Relaxed crystal structures

NiCrTe4 (C2/m), relaxed in r2SCAN+rVV10:
{"group": "C2/m", "cell": {"a": 13.223, "b": 3.857, "c": 6.712, "beta": 119.65}, "sites": [["Ni", "2a", 0, 0, 0], ["Cr", "2d", 0, 0.5, 0.5], ["Te", "4i", 0.1248, 0, 0.7967], ["Te", "4i", 0.381, 0, 0.7281]]}

Al2CrTe4 (P-3m1), relaxed in r2SCAN+rVV10:
{"group": "P-3m1", "cell": {"a": 4.155, "c": 14.029}, "sites": [["Cr", "1b", 0, 0, 0.5], ["Al", "2d", "1/3", "2/3", 0.2132], ["Te", "2d", "1/3", "2/3", 0.3959], ["Te", "2d", "1/3", "2/3", 0.8732]]}

Al2CrTe4 (P-3m1), relaxed in r2SCAN+U+rVV10:
{"group": "P-3m1", "cell": {"a": 4.165, "c": 14.043}, "sites": [["Cr", "1b", 0, 0, 0.5], ["Al", "2d", "1/3", "2/3", 0.213], ["Te", "2d", "1/3", "2/3", 0.395], ["Te", "2d", "1/3", "2/3", 0.8731]]}

In2CrTe4 (P-3m1), relaxed in r2SCAN+rVV10:
{"group": "P-3m1", "cell": {"a": 4.301, "c": 14.386}, "sites": [["Cr", "1b", 0, 0, 0.5], ["In", "2d", "1/3", "2/3", 0.2114], ["Te", "2d", "1/3", "2/3", 0.404], ["Te", "2d", "1/3", "2/3", 0.8842]]}

CsCrTe (P4/nmm), relaxed in r2SCAN+rVV10:
{"group": "P4/nmm", "origin": 2, "cell": {"a": 4.809, "c": 8.633}, "sites": [["Cr", "2a", 0.75, 0.25, 0], ["Te", "2c", 0.25, 0.25, 0.1744], ["Cs", "2c", 0.25, 0.25, 0.6503]]}

CsCrSe (P4/nmm), relaxed in r2SCAN+rVV10:
{"group": "P4/nmm", "origin": 2, "cell": {"a": 4.458, "c": 8.529}, "sites": [["Cr", "2a", 0.75, 0.25, 0], ["Se", "2c", 0.25, 0.25, 0.1666], ["Cs", "2c", 0.25, 0.25, 0.6521]]}

Al2Cr2Te5 (P63/mmc), relaxed in r2SCAN+rVV10:
{"group": "P6_3/mmc", "cell": {"a": 4.161, "c": 34.231}, "sites": [["Te", "2c", "1/3", "2/3", 0.25], ["Cr", "4e", 0, 0, 0.2024], ["Te", "4f", "1/3", "2/3", 0.6615], ["Al", "4f", "1/3", "2/3", 0.587], ["Te", "4f", "1/3", "2/3", 0.0518]]}

Al8Cr3Te16 (P-3m1), relaxed in r2SCAN+rVV10:
{"group": "P-3m1", "cell": {"a": 8.242, "c": 13.943}, "sites": [["Cr", "3f", 0.5, 0, 0.5], ["Al", "6i", 0.1721, 0.8279, 0.2178], ["Al", "2d", "1/3", "2/3", 0.7871], ["Te", "6i", 0.1633, 0.8367, 0.3994], ["Te", "2d", "1/3", "2/3", 0.6023], ["Te", "6i", 0.1649, 0.8351, 0.8682], ["Te", "2d", "1/3", "2/3", 0.1201]]}

Al4Cr3Te10 (R3m), relaxed in r2SCAN+rVV10:
{"group": "R3m", "cell": {"a": 8.194, "c": 50.985}, "sites": [["Cr", "9b", 0.5024, 0.4976, 0.0313], ["Cr", "9b", 0.5024, 0.4976, 0.9682], ["Al", "9b", 0.1715, 0.8285, 0.1064], ["Al", "9b", 0.1714, 0.8286, 0.8932], ["Al", "3a", 0, 0, 0.7759], ["Al", "3a", 0, 0, 0.5568], ["Te", "9b", 0.8296, 0.1704, -0.0003], ["Te", "3a", 0, 0, 0.3331], ["Te", "9b", 0.1588, 0.8412, 0.0568], ["Te", "9b", 0.1588, 0.8412, 0.9427], ["Te", "3a", 0, 0, 0.7254], ["Te", "3a", 0, 0, 0.6073], ["Te", "9b", 0.8358, 0.1642, 0.1307], ["Te", "9b", 0.8361, 0.1639, 0.8687], ["Te", "3a", 0, 0, 0.4663], ["Te", "3a", 0, 0, 0.1999]]}

Al7Cr3Te14 (P-3), relaxed in r2SCAN+rVV10:
{"group": "P-3", "cell": {"a": 10.937, "c": 13.996}, "sites": [["Cr", "6g", 0.2797, 0.8581, 0.5007], ["Al", "6g", 0.1947, 0.2443, 0.2175], ["Al", "6g", 0.4774, 0.0954, 0.2134], ["Al", "2d", "1/3", "2/3", 0.2146], ["Te", "6g", 0.1837, 0.2302, 0.3976], ["Te", "6g", 0.4809, 0.0948, 0.3971], ["Te", "2d", "1/3", "2/3", 0.3993], ["Te", "6g", 0.1892, 0.2375, 0.8685], ["Te", "6g", 0.4787, 0.0965, 0.8746], ["Te", "2d", "1/3", "2/3", 0.874]]}

Al7Cr3Te14 (P-3), relaxed in r2SCAN+U+rVV10:
{"group": "P-3", "cell": {"a": 10.96, "c": 14.005}, "sites": [["Cr", "6g", 0.2795, 0.8575, 0.5009], ["Al", "6g", 0.1945, 0.2444, 0.2177], ["Al", "6g", 0.4782, 0.0957, 0.2126], ["Al", "2d", "1/3", "2/3", 0.2143], ["Te", "6g", 0.1827, 0.2292, 0.3975], ["Te", "6g", 0.4819, 0.0944, 0.3957], ["Te", "2d", "1/3", "2/3", 0.3985], ["Te", "6g", 0.1891, 0.2376, 0.868], ["Te", "6g", 0.4785, 0.0968, 0.8746], ["Te", "2d", "1/3", "2/3", 0.875]]}

Al7Cr3Te14 (R-3), relaxed in r2SCAN+rVV10:
{"group": "R-3", "cell": {"a": 10.929, "c": 41.841}, "sites": [["Cr", "18f", 0.2795, 0.8575, -0.0001], ["Al", "18f", 0.1936, 0.2414, 0.0947], ["Al", "18f", 0.4772, 0.0961, 0.0959], ["Al", "6c", 0, 0, 0.4286], ["Te", "18f", 0.1843, 0.2289, 0.0344], ["Te", "18f", 0.479, 0.0943, 0.0345], ["Te", "6c", 0, 0, 0.3669], ["Te", "18f", 0.2864, 0.8569, 0.1244], ["Te", "18f", 0.7145, 0.143, 0.125], ["Te", "6c", 0, 0, 0.1233]]}

Al7Cr3Te14 (P3), relaxed in r2SCAN+rVV10:
{"group": "P3", "cell": {"a": 10.96, "c": 13.872}, "sites": [["Cr", "3d", 0.2879, 0.8487, 0.5], ["Cr", "3d", 0.7201, 0.1452, 0.4974], ["Al", "1a", 0, 0, 0.4933], ["Al", "3d", 0.2006, 0.2452, 0.2063], ["Al", "3d", 0.4817, 0.0879, 0.2079], ["Al", "3d", 0.8098, 0.763, 0.7883], ["Al", "3d", 0.5205, 0.9025, 0.7925], ["Al", "1c", "2/3", "1/3", 0.7886], ["Te", "3d", 0.191, 0.2409, 0.3952], ["Te", "3d", 0.4795, 0.0923, 0.3961], ["Te", "1b", "1/3", "2/3", 0.3943], ["Te", "3d", 0.8056, 0.762, 0.131], ["Te", "3d", 0.5176, 0.895, 0.1321], ["Te", "1c", "2/3", "1/3", 0.1296], ["Te", "3d", 0.8057, 0.7633, 0.6023], ["Te", "3d", 0.5257, 0.9083, 0.6078], ["Te", "1c", "2/3", "1/3", 0.6028], ["Te", "3d", 0.1903, 0.237, 0.8752], ["Te", "3d", 0.4742, 0.0961, 0.8762], ["Te", "1b", "1/3", "2/3", 0.8828]]}
